Relaxed structures from a DFT study of Zr on Al's site in AlN (P63mc)

They can include metastable forms and reference structures, such as a clean host or a free molecule. Learned potentials proposed many of the starting structures, and made any amorphous part.

A periodic cell (Al149N150Zr, charge +1), relaxed in r2SCAN:
300
Lattice="15.5355 0 0 -7.7677 13.4541 0 0 0 14.9367" pbc="T T T"
Al 0.007 1.799 0.001
Al 3.106 1.797 0
Al 6.204 1.799 0.001
Al 9.283 1.859 0.005
Al 12.464 1.859 0.005
Al -1.545 4.5 0.003
Al 1.555 4.483 0
Al 4.657 4.483 0
Al 7.756 4.5 0.003
Al 10.873 4.501 -0.001
Al -3.11 7.176 0
Al -0.009 7.159 0.003
Al 3.106 7.166 0.001
Al 6.22 7.159 0.003
Al 9.321 7.176 0
Al 1.514 9.802 0.005
Al 4.697 9.802 0.005
Al -4.662 9.865 0
Al -1.569 9.859 -0.001
Al 7.78 9.859 -0.001
Al -6.198 12.559 0.003
Al -3.126 12.559 0.003
Al -0.077 12.557 0.005
Al 6.288 12.557 0.005
N -0.003 1.793 1.9
N 3.106 1.795 1.9
N 6.215 1.793 1.9
N 9.321 1.796 1.9
N 12.426 1.796 1.9
N -1.553 4.486 1.902
N 1.553 4.485 1.9
N 4.659 4.485 1.9
N 7.765 4.486 1.902
N 10.873 4.485 1.9
N -3.108 7.175 1.9
N -0.001 7.174 1.902
N 3.106 7.178 1.9
N 6.213 7.174 1.902
N 9.319 7.175 1.9
N -4.662 9.867 1.9
N -1.555 9.867 1.9
N 1.55 9.867 1.9
N 4.661 9.867 1.9
N 7.766 9.867 1.9
N -6.214 12.559 1.902
N -3.11 12.559 1.902
N -0.002 12.556 1.9
N 6.214 12.556 1.9
N 3.106 12.557 1.987
Al 1.554 0.898 2.492
Al 4.657 0.898 2.492
Al 7.762 0.899 2.499
Al 10.873 0.935 2.535
Al 13.985 0.899 2.499
Al 0.001 3.589 2.492
Al 3.106 3.588 2.491
Al 6.211 3.589 2.492
Al 9.318 3.598 2.498
Al 12.429 3.598 2.498
Al -1.556 6.279 2.494
Al 1.552 6.276 2.492
Al 4.659 6.276 2.492
Al 7.768 6.279 2.494
Al 10.873 6.282 2.491
Al -3.111 8.968 2.491
Al -0.009 8.963 2.498
Al 3.106 8.965 2.499
Al 6.221 8.963 2.498
Al 9.322 8.968 2.491
Al 1.52 11.642 2.535
Al 4.692 11.642 2.535
Al -4.662 11.659 2.494
Al -1.565 11.657 2.498
Al 7.776 11.657 2.498
N 1.552 0.897 4.39
N 4.66 0.897 4.39
N 7.769 0.896 4.396
N 10.873 0.903 4.415
N 13.978 0.896 4.396
N -0.001 3.588 4.39
N 3.106 3.588 4.389
N 6.213 3.588 4.39
N 9.32 3.587 4.394
N 12.427 3.587 4.394
N -1.555 6.279 4.391
N 1.553 6.279 4.39
N 4.659 6.279 4.39
N 7.767 6.279 4.391
N 10.873 6.279 4.389
N -3.108 8.97 4.389
N 0 8.97 4.394
N 3.106 8.973 4.396
N 6.212 8.97 4.394
N 9.32 8.97 4.389
N -4.662 11.66 4.391
N -1.554 11.661 4.394
N 1.547 11.657 4.415
N 4.665 11.657 4.415
N 7.766 11.661 4.394
Al 0.001 1.796 4.982
Al 3.106 1.795 4.98
Al 6.21 1.796 4.982
Al 9.315 1.799 4.998
Al 12.432 1.799 4.998
Al -1.553 4.486 4.982
Al 1.553 4.484 4.98
Al 4.658 4.484 4.98
Al 7.764 4.486 4.982
Al 10.873 4.488 4.983
Al -3.109 7.176 4.98
Al -0.001 7.173 4.982
Al 3.106 7.173 4.982
Al 6.213 7.173 4.982
Al 9.32 7.176 4.98
Al -4.662 9.866 4.98
Al -1.557 9.865 4.983
Al 1.55 9.86 4.998
Al 4.661 9.86 4.998
Al 7.769 9.865 4.983
Al -6.213 12.559 4.982
Al -3.111 12.559 4.982
Al -0.008 12.559 4.998
Al 3.106 12.557 4.996
Al 6.219 12.559 4.998
N 0 1.795 6.879
N 3.106 1.794 6.879
N 6.212 1.795 6.879
N 9.32 1.794 6.894
N 12.426 1.794 6.894
N -1.554 4.485 6.879
N 1.552 4.485 6.879
N 4.659 4.485 6.879
N 7.765 4.485 6.879
N 10.873 4.486 6.88
N -3.109 7.176 6.879
N -0.001 7.175 6.879
N 3.106 7.175 6.879
N 6.212 7.175 6.879
N 9.32 7.176 6.879
N -4.662 9.866 6.879
N -1.556 9.866 6.88
N 1.552 9.867 6.894
N 4.659 9.867 6.894
N 7.767 9.866 6.88
N -6.215 12.558 6.879
N -3.109 12.558 6.879
N -0.001 12.557 6.894
N 3.106 12.557 6.896
N 6.212 12.557 6.894
Al 1.554 0.898 7.468
Al 4.658 0.898 7.468
Al 7.761 0.9 7.472
Al 10.873 0.897 7.484
Al 13.986 0.9 7.472
Al 0 3.589 7.468
Al 3.106 3.588 7.468
Al 6.211 3.589 7.468
Al 9.319 3.594 7.47
Al 12.428 3.594 7.47
Al -1.556 6.279 7.467
Al 1.552 6.277 7.468
Al 4.659 6.277 7.468
Al 7.767 6.279 7.467
Al 10.873 6.281 7.468
Al -3.11 8.969 7.468
Al -0.006 8.966 7.47
Al 3.106 8.963 7.472
Al 6.218 8.966 7.47
Al 9.322 8.969 7.468
Al -4.662 11.66 7.467
Al -1.56 11.658 7.47
Al 1.552 11.661 7.484
Al 4.659 11.661 7.484
Al 7.772 11.658 7.47
N 1.553 0.898 9.368
N 4.658 0.898 9.368
N 7.761 0.9 9.369
N 10.873 0.894 9.395
N 13.986 0.9 9.369
N 0 3.589 9.368
N 3.106 3.588 9.368
N 6.212 3.589 9.368
N 9.32 3.594 9.367
N 12.427 3.594 9.367
N -1.556 6.279 9.366
N 1.552 6.278 9.368
N 4.659 6.278 9.368
N 7.767 6.279 9.366
N 10.873 6.28 9.368
N -3.11 8.969 9.368
N -0.006 8.967 9.368
N 3.106 8.963 9.369
N 6.217 8.967 9.367
N 9.321 8.969 9.368
N -4.662 11.659 9.366
N -1.56 11.658 9.368
N 1.555 11.662 9.396
N 4.656 11.662 9.396
N 7.771 11.658 9.367
Al 9.308 1.804 9.947
Al 12.439 1.804 9.947
Al 1.549 9.851 9.947
Al 4.662 9.851 9.947
Al -0.016 12.562 9.947
Al 6.227 12.562 9.947
Al 0.005 1.798 9.958
Al 3.106 1.795 9.957
Al 6.207 1.798 9.957
Al -1.552 4.488 9.954
Al 1.553 4.484 9.957
Al 4.658 4.484 9.957
Al 7.763 4.488 9.954
Al 10.873 4.49 9.956
Al -3.109 7.176 9.956
Al -0.003 7.171 9.954
Al 3.106 7.169 9.957
Al 6.214 7.171 9.954
Al 9.32 7.176 9.956
Al -4.662 9.866 9.956
Al -1.559 9.864 9.956
Al 7.77 9.864 9.956
Al -6.211 12.558 9.954
Al -3.113 12.558 9.954
Al 3.106 12.557 9.981
N 9.304 1.809 11.846
N 12.443 1.809 11.846
N 1.548 9.845 11.846
N 4.664 9.845 11.846
N -0.022 12.564 11.846
N 6.233 12.564 11.846
N 0.003 1.796 11.86
N 3.106 1.795 11.857
N 6.209 1.796 11.86
N -1.55 4.489 11.854
N 1.553 4.484 11.857
N 4.658 4.484 11.857
N 7.761 4.489 11.854
N 10.873 4.487 11.857
N -3.108 7.176 11.856
N -0.002 7.169 11.854
N 3.106 7.171 11.86
N 6.213 7.169 11.854
N 9.32 7.176 11.856
N -4.662 9.867 11.856
N -1.557 9.865 11.857
N 7.768 9.865 11.857
N -6.21 12.56 11.854
N -3.114 12.56 11.854
N 3.106 12.557 11.945
Al 1.556 0.898 12.445
Al 4.655 0.898 12.445
Al 7.758 0.902 12.439
Al 13.989 0.902 12.439
Al 10.873 0.959 12.388
Al 0.001 3.591 12.445
Al 3.106 3.588 12.445
Al 6.21 3.591 12.445
Al 9.313 3.605 12.441
Al 12.434 3.605 12.441
Al -1.556 6.279 12.444
Al 1.551 6.275 12.445
Al 4.661 6.275 12.445
Al 7.767 6.279 12.444
Al 10.873 6.283 12.445
Al -3.112 8.967 12.445
Al -0.013 8.955 12.441
Al 3.106 8.96 12.439
Al 6.224 8.955 12.441
Al 9.324 8.967 12.445
Al 1.498 11.629 12.388
Al 4.713 11.629 12.388
Al -4.662 11.659 12.444
Al -1.573 11.658 12.441
Al 7.785 11.658 12.441
N 1.553 0.897 14.348
N 4.658 0.897 14.348
N 7.772 0.894 14.348
N 13.975 0.894 14.348
N 10.873 1.062 14.295
N -0.001 3.589 14.348
N 3.106 3.588 14.346
N 6.212 3.589 14.348
N 9.308 3.622 14.343
N 12.439 3.622 14.343
N -1.558 6.28 14.345
N 1.551 6.278 14.348
N 4.66 6.278 14.348
N 7.769 6.28 14.345
N 10.873 6.285 14.345
N -0.025 8.942 14.343
N 6.236 8.942 14.343
N -3.114 8.966 14.345
N 3.106 8.976 14.348
N 9.325 8.966 14.345
N 1.41 11.578 14.295
N 4.802 11.578 14.295
N -4.662 11.657 14.345
N -1.59 11.654 14.343
N 7.802 11.654 14.343
Zr 3.106 12.557 14.856

A periodic cell (Al149N150Zr, net moment 1 μB), relaxed in r2SCAN:
300
Lattice="15.5355 0 0 -7.7677 13.4541 0 0 0 14.9367" pbc="T T T"
Al 0.008 1.795 0.001
Al 3.111 1.796 0.002
Al 6.217 1.792 0.002
Al 9.304 1.861 0.012
Al 12.476 1.871 0.014
Al -1.538 4.503 0.007
Al 1.559 4.481 0.002
Al 4.661 4.48 0.002
Al 7.758 4.501 0.006
Al 10.877 4.498 -0.001
Al -3.108 7.176 0
Al -0.009 7.152 0.007
Al 3.11 7.168 0.001
Al 6.22 7.161 0.005
Al 9.32 7.178 0
Al 1.51 9.786 0.015
Al 4.7 9.825 0.007
Al -4.664 9.866 0
Al -1.565 9.857 -0.001
Al -0.068 12.539 0.012
Al 6.269 12.544 0.007
Al -6.199 12.559 0.005
Al -3.126 12.557 0.006
N 0 1.794 1.902
N 3.108 1.794 1.902
N 6.215 1.793 1.902
N 9.316 1.809 1.907
N 12.431 1.804 1.91
N -1.55 4.488 1.907
N 1.555 4.483 1.902
N 4.66 4.483 1.902
N 7.764 4.49 1.906
N 10.875 4.488 1.902
N -3.107 7.175 1.902
N -0.001 7.17 1.907
N 3.107 7.175 1.902
N 6.213 7.174 1.905
N 9.319 7.177 1.901
N -4.663 9.867 1.901
N -1.557 9.864 1.902
N 1.546 9.859 1.91
N 4.66 9.863 1.904
N 7.766 9.867 1.9
N -6.214 12.559 1.905
N -3.114 12.558 1.906
N -0.017 12.554 1.907
N 6.216 12.559 1.904
N 3.089 12.567 1.994
Al 1.554 0.898 2.492
Al 4.66 0.897 2.492
Al 7.769 0.896 2.495
Al 10.866 0.908 2.512
Al 13.98 0.897 2.496
Al 0.002 3.588 2.493
Al 3.108 3.587 2.492
Al 6.214 3.588 2.492
Al 9.319 3.599 2.499
Al 12.429 3.596 2.5
Al -1.555 6.279 2.497
Al 1.554 6.277 2.493
Al 4.66 6.277 2.492
Al 7.766 6.282 2.495
Al 10.873 6.282 2.49
Al -3.111 8.969 2.49
Al -0.007 8.964 2.5
Al 3.106 8.97 2.496
Al 6.214 8.969 2.495
Al 9.319 8.97 2.489
Al -4.664 11.659 2.495
Al -1.565 11.656 2.499
Al 1.539 11.662 2.512
Al 4.653 11.664 2.491
Al 7.767 11.66 2.495
N 1.554 0.898 4.391
N 4.66 0.897 4.391
N 7.769 0.896 4.397
N 10.874 0.911 4.41
N 13.981 0.898 4.397
N 0.001 3.588 4.392
N 3.107 3.587 4.391
N 6.213 3.588 4.391
N 9.32 3.592 4.397
N 12.428 3.592 4.397
N -1.556 6.279 4.394
N 1.553 6.277 4.392
N 4.66 6.277 4.391
N 7.767 6.28 4.393
N 10.873 6.281 4.39
N -3.11 8.969 4.39
N -0.004 8.967 4.398
N 3.105 8.97 4.397
N 6.213 8.969 4.394
N 9.32 8.97 4.389
N -4.663 11.66 4.393
N -1.559 11.659 4.397
N 1.541 11.653 4.41
N 4.666 11.657 4.401
N 7.768 11.661 4.394
Al 0.001 1.794 4.98
Al 3.107 1.794 4.98
Al 6.213 1.794 4.98
Al 9.32 1.798 4.99
Al 12.429 1.798 4.989
Al -1.552 4.486 4.982
Al 1.554 4.484 4.981
Al 4.66 4.484 4.98
Al 7.765 4.487 4.982
Al 10.874 4.489 4.983
Al -3.109 7.176 4.981
Al -0.001 7.173 4.982
Al 3.107 7.174 4.98
Al 6.212 7.175 4.98
Al 9.32 7.177 4.98
Al -4.663 9.866 4.98
Al -1.558 9.865 4.983
Al 1.55 9.863 4.989
Al 4.661 9.868 4.985
Al 7.767 9.866 4.98
Al -6.215 12.558 4.98
Al -3.111 12.558 4.982
Al -0.005 12.556 4.99
Al 3.105 12.558 4.97
Al 6.212 12.556 4.985
N 0.002 1.795 6.878
N 3.107 1.794 6.88
N 6.212 1.795 6.878
N 9.321 1.795 6.891
N 12.427 1.795 6.89
N -1.552 4.485 6.88
N 1.554 4.484 6.88
N 4.66 4.484 6.88
N 7.765 4.486 6.88
N 10.874 4.488 6.88
N -3.109 7.176 6.88
N 0 7.173 6.88
N 3.107 7.173 6.878
N 6.213 7.175 6.879
N 9.321 7.176 6.879
N -4.662 9.866 6.879
N -1.557 9.865 6.88
N 1.551 9.866 6.89
N 4.66 9.867 6.887
N 7.768 9.866 6.878
N -6.214 12.559 6.879
N -3.11 12.558 6.88
N -0.002 12.556 6.891
N 3.106 12.558 6.881
N 6.213 12.557 6.887
Al 1.554 0.898 7.468
Al 4.66 0.898 7.469
Al 7.763 0.899 7.467
Al 10.875 0.893 7.476
Al 13.985 0.899 7.465
Al 0.001 3.588 7.468
Al 3.107 3.587 7.469
Al 6.213 3.588 7.469
Al 9.321 3.593 7.467
Al 12.428 3.593 7.467
Al -1.555 6.279 7.468
Al 1.554 6.277 7.468
Al 4.66 6.277 7.468
Al 7.767 6.28 7.467
Al 10.874 6.281 7.47
Al -3.11 8.969 7.47
Al -0.005 8.967 7.467
Al 3.107 8.965 7.465
Al 6.216 8.968 7.466
Al 9.32 8.97 7.469
Al -4.662 11.66 7.467
Al -1.559 11.658 7.467
Al 1.557 11.662 7.477
Al 4.656 11.663 7.475
Al 7.769 11.659 7.466
N 1.555 0.898 9.367
N 4.66 0.897 9.369
N 7.762 0.9 9.362
N 10.875 0.891 9.39
N 13.988 0.901 9.36
N 0.001 3.588 9.367
N 3.108 3.587 9.369
N 6.213 3.587 9.369
N 9.321 3.595 9.364
N 12.428 3.595 9.363
N -1.555 6.279 9.366
N 1.553 6.277 9.367
N 4.66 6.276 9.367
N 7.768 6.28 9.366
N 10.874 6.281 9.369
N -3.11 8.969 9.369
N -0.007 8.965 9.363
N 3.107 8.961 9.36
N 6.218 8.967 9.363
N 9.321 8.969 9.368
N -4.662 11.659 9.366
N -1.56 11.656 9.364
N 1.559 11.662 9.39
N 4.655 11.663 9.387
N 7.772 11.658 9.363
Al 9.311 1.802 9.944
Al 12.44 1.803 9.943
Al 1.551 9.851 9.943
Al 4.661 9.854 9.945
Al -0.013 12.561 9.944
Al 6.225 12.563 9.945
Al 0.004 1.796 9.958
Al 3.108 1.794 9.958
Al 6.212 1.795 9.96
Al -1.551 4.487 9.955
Al 1.554 4.484 9.958
Al 4.661 4.484 9.958
Al 7.766 4.488 9.955
Al 10.875 4.488 9.957
Al -3.108 7.176 9.958
Al -0.001 7.172 9.955
Al 3.107 7.171 9.958
Al 6.214 7.173 9.955
Al 9.32 7.176 9.958
Al -4.662 9.866 9.958
Al -1.556 9.864 9.957
Al 7.768 9.866 9.957
Al -6.213 12.558 9.955
Al -3.111 12.557 9.955
Al 3.108 12.556 9.997
N 9.302 1.814 11.835
N 12.449 1.814 11.833
N 1.546 9.838 11.833
N 4.663 9.84 11.835
N -0.028 12.564 11.835
N 6.238 12.568 11.835
N 0.005 1.797 11.859
N 3.109 1.794 11.858
N 6.215 1.793 11.862
N -1.546 4.489 11.852
N 1.556 4.483 11.858
N 4.661 4.482 11.858
N 7.762 4.49 11.853
N 10.876 4.487 11.858
N -3.107 7.175 11.858
N -0.001 7.166 11.852
N 3.107 7.169 11.859
N 6.214 7.169 11.852
N 9.32 7.176 11.858
N -4.662 9.867 11.858
N -1.556 9.864 11.858
N 7.767 9.867 11.857
N -6.208 12.56 11.852
N -3.115 12.559 11.853
N 3.109 12.555 11.961
Al 1.557 0.897 12.447
Al 4.661 0.896 12.447
Al 7.772 0.894 12.445
Al 13.986 0.9 12.442
Al 10.872 0.975 12.404
Al 0.003 3.59 12.447
Al 3.109 3.587 12.447
Al 6.215 3.588 12.447
Al 9.314 3.603 12.446
Al 12.438 3.603 12.446
Al -1.554 6.278 12.446
Al 1.553 6.275 12.447
Al 4.662 6.275 12.447
Al 7.766 6.28 12.447
Al 10.874 6.282 12.448
Al -3.111 8.968 12.448
Al -0.009 8.953 12.446
Al 3.106 8.964 12.442
Al 6.219 8.957 12.446
Al 9.321 8.969 12.448
Al 1.484 11.623 12.403
Al 4.726 11.622 12.415
Al -4.663 11.66 12.447
Al -1.571 11.658 12.446
Al 7.781 11.662 12.446
N 1.56 0.898 14.348
N 4.663 0.896 14.35
N 13.984 0.896 14.349
N 10.904 1.158 14.282
N 0.005 3.589 14.349
N 3.11 3.586 14.348
N 6.216 3.585 14.35
N 9.304 3.633 14.345
N 12.454 3.64 14.345
N -1.556 6.28 14.346
N 1.555 6.274 14.349
N 4.662 6.272 14.348
N 7.768 6.28 14.346
N 10.873 6.287 14.347
N -0.033 8.92 14.345
N 6.238 8.932 14.343
N -3.116 8.966 14.347
N 3.108 8.968 14.349
N 9.324 8.968 14.347
N 1.341 11.504 14.282
N 4.856 11.548 14.281
N -4.662 11.658 14.346
N -1.602 11.652 14.345
N 7.812 11.658 14.343
N 7.785 0.887 14.352
Zr 3.042 12.593 14.713
Al 7.772 9.864 14.934

A periodic cell (Al149N150Zr, charge -1, net moment 2 μB), relaxed in r2SCAN:
300
Lattice="15.5355 0 0 -7.7677 13.4541 0 0 0 14.9367" pbc="T T T"
Al -0.001 1.794 0.001
Al 3.107 1.794 0.002
Al 6.212 1.794 0.002
Al 9.32 1.794 0.001
Al 12.427 1.794 0.003
Al 1.553 4.486 0.002
Al 4.659 4.485 0.004
Al 7.766 4.486 0.002
Al 3.105 7.175 0.002
Al 6.213 7.175 0.002
Al 4.659 9.866 0.001
Al 3.106 12.557 0.003
Al 6.213 12.557 0.003
N -0.002 1.794 1.898
N 3.107 1.795 1.901
N 6.212 1.795 1.901
N 9.321 1.794 1.898
N 12.427 1.793 1.902
N -1.555 4.479 1.891
N 1.553 4.485 1.901
N 4.659 4.485 1.903
N 7.765 4.485 1.901
N 10.874 4.479 1.891
N -3.108 7.18 1.9
N 0.004 7.173 1.885
N 3.106 7.174 1.901
N 6.213 7.174 1.901
N 9.315 7.173 1.885
N -4.658 9.864 1.899
N -1.559 9.864 1.9
N 1.557 9.87 1.891
N 4.659 9.868 1.898
N 7.761 9.87 1.891
N -6.221 12.56 1.891
N -3.108 12.563 1.885
N 0.004 12.56 1.891
N 3.107 12.558 1.902
N 6.212 12.558 1.902
Al 1.552 0.897 2.488
Al 4.659 0.894 2.494
Al 7.767 0.897 2.489
Al 10.873 0.897 2.492
Al 13.981 0.897 2.492
Al -0.002 3.588 2.488
Al 3.105 3.588 2.493
Al 6.213 3.588 2.493
Al 9.32 3.588 2.489
Al 12.427 3.589 2.491
Al -1.549 6.276 2.476
Al 1.55 6.28 2.494
Al 4.659 6.279 2.493
Al 7.769 6.28 2.494
Al 10.868 6.276 2.476
Al -3.108 8.97 2.525
Al 0.003 8.966 2.476
Al 3.106 8.97 2.488
Al 6.213 8.97 2.488
Al 9.315 8.966 2.476
Al -4.661 11.666 2.476
Al -1.556 11.666 2.476
Al 1.551 11.66 2.491
Al 4.659 11.66 2.492
Al 7.768 11.66 2.491
N 1.551 0.904 4.384
N 4.659 0.896 4.394
N 7.768 0.904 4.384
N 10.873 0.897 4.391
N 13.981 0.897 4.391
N 0.004 3.583 4.384
N 3.107 3.588 4.391
N 6.212 3.588 4.391
N 9.315 3.583 4.384
N 12.427 3.586 4.391
N -1.536 6.26 4.36
N 1.551 6.28 4.394
N 4.659 6.278 4.391
N 7.768 6.28 4.394
N 10.854 6.26 4.36
N -3.109 8.97 4.439
N 0.025 8.963 4.36
N 3.112 8.967 4.384
N 6.206 8.967 4.384
N 9.294 8.963 4.36
N -4.669 11.687 4.36
N -1.548 11.687 4.36
N 1.554 11.661 4.39
N 4.659 11.66 4.391
N 7.765 11.661 4.39
Al 0 1.795 4.98
Al 3.106 1.792 4.98
Al 6.213 1.792 4.98
Al 9.319 1.795 4.98
Al 12.427 1.794 4.983
Al -1.549 4.479 4.982
Al 1.551 4.486 4.98
Al 4.659 4.485 4.98
Al 7.768 4.486 4.98
Al 10.868 4.479 4.982
Al -3.108 7.113 4.969
Al -0.016 7.184 4.982
Al 3.104 7.176 4.98
Al 6.215 7.176 4.98
Al 9.335 7.184 4.982
Al -4.716 9.898 4.969
Al -1.501 9.898 4.969
Al 1.56 9.864 4.982
Al 4.659 9.865 4.98
Al 7.759 9.864 4.982
Al -3.108 12.54 4.982
Al -6.217 12.565 4.982
Al 0 12.565 4.982
Al 3.106 12.557 4.983
Al 6.213 12.557 4.983
N -3.108 6.848 6.819
N -4.946 10.03 6.819
N -1.271 10.031 6.819
N -0.003 1.793 6.879
N 3.106 1.8 6.883
N 6.212 1.8 6.883
N 9.321 1.793 6.879
N 12.427 1.786 6.881
N -1.524 4.426 6.878
N 10.843 4.426 6.878
N 1.557 4.483 6.883
N 4.659 4.485 6.88
N 7.761 4.483 6.883
N -0.002 7.176 6.888
N 3.11 7.172 6.883
N 6.208 7.172 6.883
N 9.321 7.176 6.888
N 1.619 9.869 6.878
N 4.659 9.868 6.879
N 7.7 9.869 6.878
N -6.251 12.614 6.878
N -3.108 12.556 6.888
N 0.034 12.614 6.878
N 3.112 12.561 6.881
N 6.206 12.561 6.881
Zr -3.108 8.97 7.108
Al 1.544 0.919 7.476
Al 4.659 0.899 7.47
Al 7.775 0.919 7.476
Al 10.873 0.897 7.468
Al 13.981 0.897 7.468
Al 0.013 3.57 7.476
Al 3.109 3.59 7.471
Al 6.209 3.59 7.471
Al 9.305 3.57 7.476
Al 12.427 3.582 7.464
Al -1.531 6.207 7.483
Al 10.85 6.207 7.483
Al 1.554 6.278 7.47
Al 4.659 6.275 7.471
Al 7.765 6.278 7.47
Al 0.072 8.985 7.483
Al 3.128 8.966 7.476
Al 6.19 8.966 7.476
Al 9.246 8.985 7.483
Al -4.712 11.717 7.483
Al -1.505 11.717 7.483
Al 1.557 11.663 7.464
Al 4.659 11.66 7.468
Al 7.762 11.663 7.464
N 1.551 0.904 9.378
N 4.659 0.902 9.373
N 7.768 0.904 9.378
N 10.873 0.898 9.371
N 13.981 0.898 9.371
N 0.004 3.583 9.378
N 3.108 3.589 9.372
N 6.211 3.589 9.372
N 9.314 3.583 9.378
N 12.427 3.585 9.371
N -1.544 6.264 9.381
N 1.556 6.276 9.373
N 4.659 6.277 9.372
N 7.762 6.277 9.373
N 10.863 6.264 9.381
N -3.108 8.97 9.44
N 0.017 8.968 9.381
N 3.113 8.967 9.378
N 6.206 8.967 9.378
N 9.302 8.968 9.381
N -4.669 11.677 9.381
N -1.547 11.677 9.381
N 1.555 11.662 9.371
N 4.659 11.659 9.371
N 7.764 11.662 9.371
Al -3.108 7.185 9.942
Al -4.654 9.862 9.942
Al -1.563 9.862 9.942
Al -0.002 1.794 9.965
Al 3.106 1.795 9.961
Al 6.212 1.795 9.961
Al 9.321 1.794 9.965
Al 12.427 1.793 9.957
Al -1.554 4.479 9.965
Al 1.554 4.485 9.961
Al 4.659 4.485 9.961
Al 7.765 4.485 9.961
Al 10.872 4.479 9.965
Al -0.002 7.176 9.96
Al 3.107 7.174 9.961
Al 6.212 7.174 9.961
Al 9.321 7.176 9.96
Al 1.558 9.869 9.965
Al 4.659 9.867 9.965
Al 7.761 9.869 9.965
Al -6.22 12.561 9.965
Al -3.108 12.556 9.96
Al 0.003 12.561 9.965
Al 3.106 12.558 9.957
Al 6.212 12.558 9.957
N -0.003 1.793 11.864
N 3.106 1.796 11.861
N 6.213 1.796 11.861
N 9.321 1.793 11.864
N 12.427 1.792 11.859
N -1.554 4.478 11.864
N 1.554 4.484 11.861
N 4.659 4.485 11.861
N 7.765 4.484 11.861
N 10.872 4.478 11.864
N -3.108 7.162 11.86
N 0.001 7.174 11.863
N 3.107 7.175 11.861
N 6.211 7.175 11.861
N 9.318 7.174 11.863
N -4.674 9.873 11.86
N -1.543 9.873 11.86
N 1.559 9.869 11.864
N 4.659 9.868 11.864
N 7.76 9.869 11.864
N -6.221 12.562 11.864
N -3.108 12.56 11.863
N 0.004 12.562 11.864
N 3.108 12.558 11.859
N 6.211 12.558 11.859
Al 1.552 0.899 12.45
Al 4.659 0.897 12.448
Al 7.766 0.899 12.45
Al 10.874 0.897 12.449
Al 13.98 0.897 12.449
Al 0 3.587 12.45
Al 9.319 3.587 12.45
Al 12.427 3.585 12.449
Al -1.558 6.278 12.444
Al 1.552 6.279 12.448
Al 7.766 6.279 12.448
Al 10.876 6.278 12.444
Al -3.108 8.97 12.414
Al -0.002 8.973 12.444
Al 3.107 8.969 12.45
Al 6.212 8.969 12.45
Al 9.32 8.973 12.444
Al -4.664 11.659 12.444
Al -1.553 11.659 12.444
Al 1.554 11.662 12.449
Al 4.659 11.662 12.449
Al 7.764 11.662 12.449
Al 3.106 3.588 12.451
Al 6.212 3.588 12.451
Al 4.659 6.278 12.451
N 1.553 0.9 14.348
N 4.659 0.901 14.345
N 7.766 0.9 14.348
N 10.874 0.897 14.349
N 13.98 0.897 14.349
N 0.001 3.587 14.348
N 3.107 3.588 14.35
N 6.212 3.588 14.35
N 9.318 3.587 14.348
N 12.427 3.584 14.346
N -1.555 6.277 14.346
N 1.556 6.277 14.345
N 4.659 6.278 14.35
N 7.763 6.277 14.345
N 10.873 6.277 14.346
N -3.108 8.97 14.33
N 0 8.97 14.346
N 3.107 8.968 14.348
N 6.211 8.968 14.348
N 9.318 8.97 14.346
N -4.663 11.662 14.346
N -1.554 11.662 14.346
N 1.555 11.662 14.346
N 4.659 11.661 14.349
N 7.763 11.662 14.346
Al -1.555 4.484 14.933
Al 10.874 4.484 14.933
Al -3.108 7.182 14.932
Al 0 7.175 14.929
Al 9.318 7.175 14.929
Al -4.657 9.863 14.932
Al -1.56 9.863 14.932
Al 1.553 9.867 14.933
Al 7.766 9.867 14.933
Al -6.217 12.557 14.933
Al -3.108 12.559 14.929
Al 0 12.557 14.933
